Relaxed structures: R-3m RbHoSe2(0001) on P42/nmc HfO2(101)

6 cells of RbHoSe2(0001) on 4 of HfO2(101), with [1-100] along [1-1-1]; the film is strained by +0.0% and −1.5% in the plane and +0.0% along its normal. The learned potential PET-MAD placed the film on the substrate, for up to three pairs of terminations. DFT then relaxed up to 6 Å on each side of the interface, with the rest of the substrate held and the rest of the film rigid, and the same atoms of each slab alone.

The interface (56 Hf, 18 Ho, 112 O, 18 Rb and 36 Se atoms), relaxed in r2SCAN+rVV10:
240
Lattice="3.5642 6.265 0 -10.6927 6.265 0 0 0 60.48" pbc="T T F"
O -8.926 5.682 7.56
O -5.362 5.683 7.56
O -1.798 5.683 7.56
O 1.766 5.683 7.56
O -3.564 2.238 7.763
O 0 2.238 7.763
O -7.128 8.503 7.763
O -3.564 8.503 7.763
Hf -1.788 1.302 8.394
Hf -8.917 7.567 8.394
Hf -5.352 7.567 8.394
Hf -1.788 7.567 8.394
Hf -7.116 4.524 8.491
Hf -3.552 4.524 8.491
Hf 0.012 4.524 8.491
Hf -7.116 10.789 8.491
O -5.343 3.644 9.075
O -1.779 3.644 9.075
O 1.786 3.644 9.075
O -5.343 9.909 9.075
O -0.006 0.114 9.32
O -7.134 6.379 9.32
O -3.57 6.379 9.32
O -0.006 6.379 9.32
O -1.786 1.509 10.462
O -8.915 7.774 10.462
O -5.35 7.774 10.462
O -1.786 7.774 10.462
O -7.126 4.261 10.725
O -3.562 4.261 10.725
O 0.002 4.262 10.725
O -7.126 10.527 10.725
Hf -5.347 3.38 11.32
Hf -1.783 3.38 11.32
Hf 1.781 3.38 11.32
Hf -5.347 9.645 11.32
Hf 0.001 0.277 11.364
Hf -7.127 6.542 11.364
Hf -3.563 6.542 11.364
Hf 0.001 6.542 11.364
O -8.91 5.679 11.947
O -5.346 5.679 11.947
O -1.782 5.679 11.947
O 1.782 5.679 11.947
O -3.564 2.149 12.215
O 0 2.149 12.215
O -7.128 8.414 12.215
O -3.564 8.414 12.215
O -5.346 3.565 13.405
O -1.782 3.565 13.405
O 1.782 3.565 13.405
O -5.346 9.83 13.405
O 0 0.022 13.689
O -7.128 6.287 13.689
O -3.564 6.287 13.689
O 0 6.287 13.689
Hf -3.564 2.3 14.279
Hf 0 2.3 14.279
Hf -8.911 5.433 14.279
Hf -5.346 5.433 14.279
Hf -1.782 5.433 14.279
Hf 1.782 5.433 14.279
Hf -7.128 8.565 14.279
Hf -3.564 8.565 14.279
O -1.782 1.446 14.87
O -8.911 7.711 14.87
O -5.346 7.712 14.87
O -1.782 7.712 14.87
O -3.564 4.168 15.154
O 0 4.168 15.154
O -7.128 10.433 15.154
O -3.564 10.433 15.154
O -8.911 5.593 16.336
O -5.346 5.593 16.336
O -1.782 5.593 16.336
O 1.782 5.593 16.336
O 0 2.05 16.62
O -7.128 8.315 16.62
O -3.564 8.315 16.62
O 0 8.315 16.62
Hf -1.782 1.196 17.211
Hf -7.128 4.328 17.211
Hf -3.564 4.328 17.211
Hf 0 4.328 17.211
Hf -8.911 7.461 17.211
Hf -5.346 7.461 17.211
Hf -1.782 7.461 17.211
Hf -7.128 10.593 17.211
O -5.346 3.474 17.801
O -1.782 3.474 17.801
O 1.782 3.474 17.801
O -5.346 9.739 17.801
O -7.128 6.196 18.085
O -3.564 6.196 18.085
O 0 6.196 18.085
O -7.128 12.461 18.085
O -1.782 1.356 19.267
O -8.911 7.621 19.267
O -5.346 7.621 19.267
O -1.782 7.621 19.267
O -3.564 4.077 19.551
O 0 4.077 19.551
O -7.128 10.342 19.551
O -3.564 10.342 19.551
Hf 0 0.091 20.142
Hf -5.346 3.223 20.142
Hf -1.782 3.223 20.142
Hf 1.782 3.223 20.142
Hf -7.128 6.356 20.142
Hf -3.564 6.356 20.142
Hf 0 6.356 20.142
Hf -5.346 9.488 20.142
O -8.911 5.502 20.733
O -5.346 5.502 20.733
O -1.782 5.502 20.733
O 1.782 5.502 20.733
O 0 1.959 21.017
O -7.128 8.224 21.017
O -3.564 8.224 21.017
O 0 8.224 21.017
O -5.328 3.369 22.208
O -1.767 3.37 22.203
O 1.82 3.384 22.213
O -5.345 9.636 22.211
O -7.143 6.128 22.492
O -3.57 6.113 22.478
O -0.018 6.126 22.477
O -7.121 12.368 22.502
Hf -5.361 5.248 23.041
Hf 1.764 5.262 23.046
Hf -3.591 2.129 23.093
Hf -0.043 2.144 23.085
Hf -8.905 5.235 23.101
Hf -1.797 5.244 23.065
Hf -7.131 8.395 23.107
Hf -3.603 8.395 23.104
O -1.806 1.238 23.673
O -5.361 7.509 23.704
O -1.814 7.541 23.73
O -8.94 7.568 23.726
O -3.509 4.004 23.943
O 0.011 4.029 23.929
O -3.556 10.266 23.948
O -7.043 10.257 24.009
O -5.3 5.366 25.071
O -1.746 5.418 25.115
O 1.814 5.387 25.094
O -8.79 5.458 25.148
O -0.078 1.926 25.331
O -0.002 8.149 25.345
O -7.137 8.093 25.425
O -3.607 8.166 25.404
Hf -1.838 7.315 25.95
Hf -9.036 7.362 25.901
Hf -7.116 4.193 26.036
Hf -3.541 4.187 25.999
Hf -0.021 4.241 25.989
Hf -5.39 7.16 25.998
Hf 1.711 7.218 25.953
Hf -7.11 10.458 26.048
O -5.312 3.238 26.641
O 1.754 3.262 26.631
O -1.778 3.31 26.698
O -5.355 9.627 26.722
O -7.076 12.389 26.839
O -3.536 6.069 26.861
O 0.079 6.095 26.853
O -6.842 5.972 26.992
Rb -5.483 11.5 29.567
Rb -0.595 3.249 29.687
Rb -4.422 5.395 29.669
Se -3.102 3.242 31.724
Se -3.096 7.45 31.734
Se 0.493 1.114 31.777
Se -6.72 5.329 31.818
Se 0.494 5.357 31.758
Se -6.67 9.498 31.772
Ho -1.923 1.149 33.3
Ho -5.491 3.228 33.306
Ho 1.654 3.25 33.308
Ho -1.909 5.355 33.293
Ho -5.483 7.431 33.305
Ho -5.502 11.571 33.418
Se -0.747 3.243 34.863
Se -4.297 5.324 34.864
Se 2.798 5.335 34.907
Se -7.867 7.426 34.901
Se -0.735 7.425 34.873
Se -4.293 9.485 34.908
Rb 0.43 1.153 37.289
Rb -3.135 3.241 37.289
Rb -6.699 5.33 37.289
Rb 0.43 5.33 37.289
Rb -3.135 7.418 37.289
Rb -6.699 9.506 37.289
Se -1.941 1.155 39.677
Se -5.505 3.243 39.677
Se 1.623 3.243 39.677
Se -9.069 5.331 39.677
Se -1.941 5.331 39.677
Se -5.505 7.42 39.677
Ho -0.757 3.242 41.239
Ho -4.322 5.33 41.239
Ho 2.807 5.33 41.239
Ho -7.886 7.418 41.239
Ho -0.757 7.418 41.239
Ho -4.322 9.507 41.239
Se 0.426 1.153 42.802
Se -3.138 3.241 42.802
Se -6.702 5.33 42.802
Se 0.426 5.33 42.802
Se -3.138 7.418 42.802
Se -6.702 9.506 42.802
Rb -1.946 1.153 45.19
Rb -5.511 3.241 45.19
Rb 1.618 3.241 45.19
Rb -9.075 5.33 45.19
Rb -1.946 5.33 45.19
Rb -5.511 7.418 45.19
Se -0.753 3.243 47.578
Se -4.317 5.331 47.578
Se 2.811 5.331 47.578
Se -7.881 7.42 47.578
Se -0.753 7.42 47.578
Se -4.317 9.508 47.578
Ho 0.421 1.14 49.166
Ho -3.143 3.228 49.166
Ho -6.707 5.317 49.166
Ho 0.438 5.348 49.171
Ho -3.126 7.436 49.171
Ho -6.69 9.524 49.171
Se 1.615 3.251 50.747
Se -1.95 5.34 50.747
Se -5.514 7.428 50.747
Se 1.6 7.405 50.748
Se -1.964 9.493 50.748
Se -5.528 11.581 50.748
Rb -0.794 3.232 52.871
Rb -4.358 5.321 52.871
Rb -7.922 7.409 52.871

The strained slab of R-3m RbHoSe2(0001) alone (18 Ho, 18 Rb and 36 Se atoms), relaxed in r2SCAN+rVV10:
72
Lattice="3.5642 6.265 0 -10.6927 6.265 0 0 0 38.4" pbc="T T F"
Rb -5.559 11.442 7.609
Rb -0.601 3.189 7.696
Rb -4.342 5.404 7.695
Se -3.099 3.22 9.727
Se 0.491 5.324 9.75
Se 0.494 1.082 9.78
Se -6.712 5.305 9.781
Se -3.09 7.427 9.758
Se -6.671 9.464 9.791
Ho 1.653 3.224 11.315
Ho -1.903 5.329 11.307
Ho -5.479 7.403 11.315
Ho 1.639 7.382 11.304
Ho -1.922 9.472 11.31
Ho -5.496 11.542 11.425
Se -0.746 3.212 12.865
Se -4.298 5.297 12.87
Se 2.801 5.308 12.907
Se -7.865 7.395 12.901
Se -0.731 7.402 12.877
Se -4.287 9.463 12.91
Rb 0.434 1.125 15.293
Rb -3.13 3.213 15.293
Rb -6.694 5.302 15.293
Rb 0.434 5.302 15.293
Rb -3.13 7.39 15.293
Rb -6.694 9.478 15.293
Se 1.628 3.215 17.682
Se -1.937 5.303 17.682
Se -5.501 7.392 17.682
Se 1.628 7.392 17.682
Se -1.937 9.48 17.682
Se -5.501 11.568 17.682
Ho -0.753 3.214 19.244
Ho -4.317 5.302 19.244
Ho 2.811 5.302 19.244
Ho -7.881 7.39 19.244
Ho -0.753 7.39 19.244
Ho -4.317 9.479 19.244
Se 0.431 1.125 20.807
Se -3.134 3.213 20.807
Se -6.698 5.302 20.807
Se 0.431 5.302 20.807
Se -3.134 7.39 20.807
Se -6.698 9.478 20.807
Rb 1.622 3.214 23.194
Rb -1.942 5.302 23.194
Rb -5.506 7.39 23.194
Rb 1.622 7.39 23.194
Rb -1.942 9.478 23.194
Rb -5.506 11.567 23.194
Se -0.749 3.215 25.583
Se -4.313 5.303 25.583
Se 2.816 5.303 25.583
Se -7.877 7.392 25.583
Se -0.749 7.392 25.583
Se -4.313 9.48 25.583
Ho 0.425 1.112 27.17
Ho -3.139 3.201 27.17
Ho -6.703 5.289 27.17
Ho 0.442 5.32 27.175
Ho -3.122 7.408 27.175
Ho -6.686 9.496 27.175
Se 1.619 3.224 28.751
Se -1.945 5.312 28.751
Se -5.51 7.4 28.751
Se 1.604 7.377 28.752
Se -1.96 9.465 28.752
Se -5.524 11.553 28.752
Rb -0.79 3.204 30.876
Rb -4.354 5.293 30.876
Rb -7.918 7.381 30.876
